Relaxed surfaces of FeTiTaO6 (P42nm)

Miller indices refer to the conventional cell with roughly a = 4.7 Å, c = 9.1 Å. A slab's termination, or an adsorbate's site, needn't be the most stable one. Unless it was free, the lattice is the bulk crystal's, which may come from another functional.

A (110) slab (16 Fe, 96 O, 16 Ta and 16 Ti atoms), relaxed in r2SCAN+U:
144
Lattice="9.0574 0 0 0 13.1648 0 0 0 27.4125" pbc="T T F"
O 9.029 3.29 7.34
O 9.029 9.873 7.34
O 2.982 3.289 7.384
O 6.074 3.29 7.387
O 2.982 9.872 7.384
O 6.074 9.872 7.387
Ti 7.489 3.291 8.413
Ti 7.489 9.874 8.413
Ta 1.474 3.291 8.459
Fe 4.526 3.291 8.483
Ta 1.474 9.874 8.459
Fe 4.526 9.874 8.483
O 1.54 1.245 8.607
O 4.516 1.223 8.613
O 7.485 1.251 8.58
O 1.541 5.337 8.607
O 7.485 5.331 8.581
O 4.516 5.359 8.613
O 1.54 7.827 8.607
O 4.516 7.806 8.613
O 7.485 7.833 8.58
O 1.541 11.919 8.607
O 4.516 11.941 8.613
O 7.485 11.913 8.581
Fe 9.056 0 8.948
Fe 9.056 6.583 8.948
Ti 2.988 0 8.956
Ta 6.03 0 8.966
Ti 2.988 6.583 8.956
Ta 6.03 6.582 8.966
O 0.012 3.291 9.91
O 0.012 9.873 9.91
O 2.967 3.291 10.008
O 6.065 3.291 9.975
O 2.967 9.873 10.008
O 6.065 9.874 9.975
O 2.986 0 10.748
O 2.986 6.582 10.748
O 6.046 0 10.797
O 9.04 0 10.837
O 6.046 6.582 10.797
O 9.04 6.582 10.837
Fe 0.011 3.291 11.792
Ti 3.008 3.291 11.818
Fe 0.011 9.873 11.792
Ti 3.008 9.873 11.818
Ta 6.04 3.292 11.858
Ta 6.04 9.875 11.858
O 1.546 1.979 12.022
O 4.522 2.016 12.014
O 7.502 1.961 12.025
O 1.545 4.603 12.022
O 4.522 4.567 12.014
O 7.502 4.621 12.025
O 7.502 8.543 12.025
O 1.546 8.561 12.022
O 4.522 8.598 12.014
O 4.522 11.149 12.014
O 1.545 11.186 12.022
O 7.502 11.204 12.025
Ta 1.494 0 12.202
Fe 4.526 0.002 12.23
Ti 7.546 0.001 12.238
Ta 1.494 6.582 12.202
Fe 4.526 6.584 12.23
Ti 7.546 6.583 12.238
O 2.981 0 13.401
O 6.081 0 13.4
O 9.041 0 13.399
O 2.981 6.582 13.401
O 6.081 6.582 13.4
O 9.041 6.582 13.399
O 2.981 3.291 14.008
O 6.081 3.291 14.01
O 9.041 3.292 14.01
O 2.981 9.873 14.008
O 6.081 9.873 14.01
O 9.041 9.874 14.01
Ta 1.494 3.291 15.208
Fe 4.526 3.293 15.181
Ti 7.546 3.293 15.172
Ta 1.494 9.873 15.208
Fe 4.526 9.875 15.181
Ti 7.546 9.875 15.172
O 1.546 1.312 15.388
O 4.522 1.276 15.395
O 7.502 1.33 15.385
O 1.546 5.27 15.388
O 4.522 5.307 15.396
O 7.501 5.252 15.385
O 1.546 7.895 15.388
O 4.522 7.858 15.395
O 7.502 7.913 15.385
O 7.501 11.834 15.385
O 1.546 11.852 15.388
O 4.522 11.89 15.396
Fe 0.011 0 15.618
Ti 3.008 0 15.593
Ta 6.04 0.002 15.553
Fe 0.011 6.583 15.618
Ti 3.008 6.582 15.593
Ta 6.04 6.584 15.553
O 6.046 3.291 16.613
O 9.04 3.291 16.572
O 6.046 9.873 16.613
O 9.04 9.874 16.572
O 2.985 3.291 16.662
O 2.985 9.874 16.662
O 2.967 0 17.402
O 6.065 0.001 17.435
O 2.967 6.583 17.402
O 6.065 6.583 17.435
O 0.013 0 17.5
O 0.013 6.582 17.5
Ta 6.03 3.291 18.444
Ta 6.03 9.874 18.444
Ti 2.988 3.292 18.454
Fe 9.056 3.292 18.462
Ti 2.988 9.875 18.454
Fe 9.056 9.874 18.462
O 1.54 2.046 18.803
O 7.484 2.04 18.83
O 4.516 2.068 18.797
O 1.54 4.537 18.802
O 4.516 4.515 18.797
O 7.485 4.543 18.829
O 1.54 8.628 18.803
O 7.484 8.622 18.83
O 4.516 8.65 18.797
O 1.54 11.119 18.802
O 4.516 11.097 18.797
O 7.485 11.125 18.829
Fe 4.526 0.001 18.929
Fe 4.526 6.583 18.929
Ta 1.473 0.001 18.95
Ti 7.488 0 18.997
Ta 1.473 6.583 18.95
Ti 7.488 6.583 18.997
O 6.073 -0.001 20.023
O 2.981 6.581 20.025
O 6.073 6.582 20.023
O 2.981 13.163 20.025
O 9.028 0 20.07
O 9.028 6.582 20.07
